Relaxed structures: R-3m LaSb5O12(10-14) on Pn-3m Cu2O(110)

1 cell of LaSb5O12(10-14) on 3 of Cu2O(110), with [1-210] along [1-11]; the film is strained by +3.5% and +0.8% in the plane and −1.5% along its normal. The learned potential PET-MAD placed the film on the substrate, for up to three pairs of terminations. DFT then relaxed up to 6 Å on each side of the interface, with the rest of the substrate held and the rest of the film rigid, and the same atoms of each slab alone.

The interface (96 Cu, 6 La, 120 O and 30 Sb atoms), relaxed in r2SCAN+rVV10:
252
Lattice="4.2398 5.996 0 -8.4796 5.996 0 0 0 60.48" pbc="T T F"
Cu -2.422 3.002 7.779
Cu 1.818 3.002 7.779
Cu -2.422 8.998 7.779
O -4.191 3.002 8.432
O 0.049 3.002 8.432
O -4.191 8.998 8.432
O -6.235 6.001 8.461
O -1.995 6.001 8.461
O 2.245 6.001 8.461
Cu -0.877 1.411 8.59
Cu -5.115 4.595 8.594
Cu -0.875 4.595 8.594
Cu -5.117 7.407 8.59
Cu -0.877 7.407 8.59
Cu -5.115 10.591 8.594
Cu -7.337 6.001 9.908
Cu -3.097 6.001 9.908
Cu 1.143 6.001 9.908
Cu -3.316 2.997 10.095
Cu 0.923 2.997 10.095
Cu -3.316 8.993 10.095
Cu -5.236 4.486 11.446
Cu -0.996 4.486 11.446
O -8.429 6.001 11.408
O -4.189 6.001 11.408
O 0.05 6.001 11.408
Cu -5.236 10.482 11.446
Cu -1 1.518 11.451
O -2.087 3.004 11.475
Cu -5.24 7.514 11.451
Cu -1 7.514 11.451
O -6.327 9 11.475
O -2.087 9 11.475
Cu -3.18 2.998 12.93
Cu 1.06 2.998 12.93
Cu -7.42 5.996 12.93
Cu -3.18 5.996 12.93
Cu 1.06 5.996 12.93
Cu -3.18 8.994 12.93
Cu -1.06 1.499 14.429
O -4.24 2.998 14.429
O 0 2.998 14.429
Cu -5.3 4.497 14.429
Cu -1.06 4.497 14.429
Cu 3.18 4.497 14.429
O -6.36 5.996 14.429
O -2.12 5.996 14.429
O 2.12 5.996 14.429
Cu -5.3 7.495 14.429
Cu -1.06 7.495 14.429
O -4.24 8.994 14.429
Cu -3.18 2.998 15.928
Cu 1.06 2.998 15.928
Cu -7.42 5.996 15.928
Cu -3.18 5.996 15.928
Cu 1.06 5.996 15.928
Cu -3.18 8.994 15.928
O 0 0 17.427
Cu -1.06 1.499 17.427
O -2.12 2.998 17.427
O 2.12 2.998 17.427
Cu -5.3 4.497 17.427
Cu -1.06 4.497 17.427
Cu 3.18 4.497 17.427
O -4.24 5.996 17.427
O 0 5.996 17.427
Cu -5.3 7.495 17.427
Cu -1.06 7.495 17.427
O -2.12 8.994 17.427
Cu -3.18 2.998 18.926
Cu 1.06 2.998 18.926
Cu -7.42 5.996 18.926
Cu -3.18 5.996 18.926
Cu 1.06 5.996 18.926
Cu -3.18 8.994 18.926
Cu -1.06 1.499 20.425
O -4.24 2.998 20.425
O 0 2.998 20.425
Cu -5.3 4.497 20.425
Cu -1.06 4.497 20.425
Cu 3.18 4.497 20.425
O -6.36 5.996 20.425
O -2.12 5.996 20.425
O 2.12 5.996 20.425
Cu -5.3 7.495 20.425
Cu -1.06 7.495 20.425
O -4.24 8.994 20.425
Cu -3.18 2.998 21.924
Cu 1.06 2.998 21.924
Cu -7.42 5.996 21.924
Cu -3.18 5.996 21.924
Cu 1.06 5.996 21.924
Cu -3.18 8.994 21.924
O 0 0 23.423
Cu -1.06 1.499 23.423
O -2.12 2.998 23.423
O 2.12 2.998 23.423
Cu -5.3 4.497 23.423
Cu -1.06 4.497 23.423
Cu 3.18 4.497 23.423
O -4.24 5.996 23.423
O 0 5.996 23.423
Cu -5.3 7.495 23.423
Cu -1.06 7.495 23.423
O -2.12 8.994 23.423
Cu -3.18 2.998 24.922
Cu 1.06 2.998 24.922
Cu -7.42 5.996 24.922
Cu -3.18 5.996 24.922
Cu 1.06 5.996 24.922
Cu -3.18 8.994 24.922
O -6.261 5.954 26.331
Cu -1.062 1.554 26.363
O 0.002 3.065 26.404
Cu -5.257 4.43 26.394
Cu -1.113 4.534 26.409
Cu 3.126 4.545 26.403
O 2.086 6.062 26.433
Cu -1.131 7.44 26.439
Cu -5.298 7.505 26.351
O -0.011 8.901 26.404
O -4.303 9.033 26.357
O -2.252 5.982 26.511
Cu -3.01 3.024 27.764
Cu -7.33 5.939 27.816
Cu 1.12 3.04 27.884
Cu -3.284 8.933 27.883
Cu 1.149 6.073 28.04
Cu -3.152 6.051 28.154
Cu -0.913 1.549 29.026
Cu -0.939 7.562 29.123
O -1.818 3.154 29.182
O -2.122 9.017 29.25
Cu -5.293 10.427 29.176
O -4.253 11.953 29.216
Cu -5.377 4.618 29.29
Cu -0.847 4.709 29.273
Cu -5.293 7.494 29.37
O -6.344 8.967 29.375
O 0.171 6.17 29.577
O -4.187 6.05 29.68
Cu -3.294 3.265 30.287
Cu -7.135 6.156 30.503
O -4.768 3.574 31.279
Cu -3.985 5.549 31.626
Sb -2.043 8.392 31.634
O -0.076 0.295 32.02
Sb -1.64 1.453 32.039
O -5.938 6.151 31.952
O -3.243 9.77 32.267
O -3.26 4.801 33.244
O -0.863 2.767 33.294
Sb -7.228 5.458 33.265
O 1.632 6.332 33.322
O -0.995 8.063 33.391
La -0.929 5.444 33.522
O 1.253 3.954 34.299
Sb -4.3 3.554 34.442
O -7.126 7.05 34.502
O -4.429 10.844 34.538
O -5.942 4.681 34.561
Sb 0.124 2.511 35.03
Sb 2.234 5.499 35.042
O -2.221 6.386 35.418
Sb -3.832 7.557 35.372
O -1.135 3.983 35.586
O 0.43 6.194 35.599
O -1.093 1.119 35.74
La -7.381 5.582 36.705
O -4.808 6.483 36.704
O -3.125 8.837 36.689
O 1.037 2.335 36.783
O 2.711 4.705 36.792
Sb -1.03 5.576 36.779
O -5.272 4.075 37.704
O -2.52 4.952 37.904
O -0.93 7.188 37.907
Sb 1.765 3.594 38.133
O 0.13 4.739 38.112
Sb -4.321 5.651 38.437
Sb -2.203 8.651 38.438
Sb -1.929 1.715 38.742
O -0.295 0.569 38.763
O -6.123 6.352 38.971
O -3.478 10.111 38.969
O -3.368 7.226 39.176
O -1.234 2.995 40.085
Sb -7.617 5.734 40.131
La -1.26 5.736 40.13
O 1.323 6.63 40.086
O -3.835 4.833 40.175
O -1.283 8.473 40.178
O 0.857 4.238 41.091
O 0.959 1.355 41.294
O 3.609 5.115 41.291
Sb -4.826 3.757 41.52
O -6.461 4.902 41.499
Sb -0.314 2.818 41.825
Sb 1.808 5.814 41.824
O -2.646 6.728 42.15
Sb -4.28 7.875 42.129
O -1.589 4.278 42.356
O 0.006 6.515 42.358
O -1.479 1.393 42.563
La -7.851 5.899 43.517
Sb -1.488 5.897 43.518
O -5.268 6.793 43.473
O -3.585 9.155 43.472
O 0.606 2.641 43.565
O 2.294 4.996 43.562
O -5.734 4.401 44.478
O -2.982 5.279 44.678
O -1.392 7.514 44.681
Sb 1.303 3.921 44.907
O -0.332 5.066 44.886
Sb -4.783 5.978 45.211
Sb -2.665 8.977 45.212
O -0.757 0.895 45.537
Sb -2.391 2.042 45.516
O -6.585 6.678 45.745
O -3.94 10.438 45.743
O -3.83 7.552 45.95
O -1.618 3.289 46.846
O -4.274 5.131 46.938
Sb -8.066 6.057 46.879
La -1.744 6.07 46.949
O 0.874 6.963 46.893
O -1.741 8.789 46.959
O 0.473 4.532 47.91
O 0.541 1.633 48.075
O 3.179 5.426 48.065
Sb -5.243 4.057 48.278
O -6.848 5.266 48.265
Sb -0.715 3.091 48.602
Sb 1.355 6.15 48.631
O -3.055 6.999 49.015
O -1.966 4.55 49.08
O -0.437 6.804 49.219
Sb -4.638 8.243 49.284
O -1.866 1.671 49.361
La -8.276 5.97 50.122
O 0.245 2.855 50.349
O -3.985 9.745 50.346
O 1.93 5.327 50.374
Sb -1.916 6.053 50.383
O -5.557 7.172 50.802
O -3.494 5.189 51.194
O -2.259 7.716 51.471
Sb 0.914 4.182 51.626
O -0.679 5.273 51.685
Sb -4.601 6.293 52.321
O -3.033 7.497 52.661

The strained slab of R-3m LaSb5O12(10-14) alone (6 La, 72 O and 30 Sb atoms), relaxed in r2SCAN+rVV10:
108
Lattice="4.2398 5.996 0 -8.4796 5.996 0 0 0 35.84" pbc="T T F"
O -5.381 4.875 7.163
Sb -1.828 9.014 7.415
O -0.016 0.302 8.027
Sb -1.557 1.439 8.086
O -5.682 5.841 8.2
O -3.31 9.658 8.449
O -0.829 8.326 8.999
O -0.818 2.773 9.339
Sb -7.308 5.42 9.31
O -3.172 4.634 9.429
O 1.656 6.366 9.357
La -1.056 5.344 9.589
O 1.247 3.977 10.352
Sb -4.356 3.533 10.509
O -7.115 7.053 10.486
O -4.483 10.852 10.601
O -6.044 4.636 10.674
Sb 0.152 2.515 11.078
Sb 2.203 5.539 11.091
O -2.189 6.475 11.447
Sb -3.854 7.588 11.422
O 0.412 6.228 11.633
O -1.129 3.987 11.661
O -1.078 1.141 11.786
La -7.378 5.569 12.739
O -4.799 6.48 12.742
O 1.078 2.339 12.816
O 2.685 4.749 12.85
Sb -1.028 5.603 12.827
O -3.156 8.854 12.757
O -5.271 4.096 13.754
O -2.519 4.973 13.953
O -0.929 7.208 13.956
Sb 1.765 3.615 14.183
O 0.13 4.76 14.162
Sb -4.32 5.672 14.487
Sb -2.203 8.672 14.488
O -0.295 0.59 14.812
Sb -1.929 1.736 14.792
O -6.123 6.373 15.02
O -3.478 10.132 15.019
O -3.367 7.246 15.225
O -1.233 3.016 16.135
O 1.324 6.651 16.135
O -3.834 4.854 16.224
Sb -7.616 5.755 16.18
La -1.259 5.757 16.18
O -1.283 8.494 16.228
O 0.857 4.259 17.141
O 0.959 1.376 17.343
O 3.609 5.136 17.34
O -6.461 4.923 17.549
Sb -4.825 3.778 17.57
Sb -0.314 2.839 17.875
Sb 1.808 5.835 17.874
O -2.646 6.749 18.2
Sb -4.28 7.895 18.179
O -1.589 4.299 18.406
O 0.006 6.536 18.407
O -1.478 1.414 18.612
O -5.267 6.814 19.522
O -3.584 9.176 19.522
O 0.606 2.662 19.615
O 2.294 5.017 19.612
La -7.85 5.92 19.567
Sb -1.488 5.918 19.568
O -5.733 4.422 20.528
O -2.981 5.299 20.727
O -1.392 7.535 20.73
O -0.332 5.086 20.936
Sb 1.303 3.942 20.957
Sb -4.782 5.999 21.261
Sb -2.665 8.998 21.262
O -0.757 0.916 21.587
Sb -2.391 2.063 21.566
O -6.585 6.699 21.794
O -3.94 10.458 21.793
O -3.829 7.573 21.999
O -1.617 3.31 22.895
Sb -8.066 6.078 22.928
O 0.874 6.984 22.942
O -4.274 5.152 22.987
La -1.744 6.091 22.998
O -1.741 8.809 23.009
O 0.474 4.553 23.96
O 0.541 1.654 24.125
O 3.18 5.447 24.114
Sb -5.243 4.078 24.327
O -6.847 5.287 24.314
Sb -0.714 3.112 24.652
Sb 1.355 6.171 24.68
O -1.965 4.571 25.13
O -3.054 7.019 25.065
O -0.436 6.825 25.268
Sb -4.638 8.264 25.334
O -1.865 1.691 25.41
La -8.275 5.991 26.172
O 0.246 2.876 26.398
O 1.93 5.348 26.424
Sb -1.916 6.074 26.433
O -3.984 9.765 26.396
O -5.556 7.193 26.851
O -3.494 5.21 27.244
O -2.258 7.737 27.521
Sb 0.915 4.203 27.675
O -0.678 5.294 27.734
Sb -4.6 6.314 28.371
O -3.033 7.518 28.711
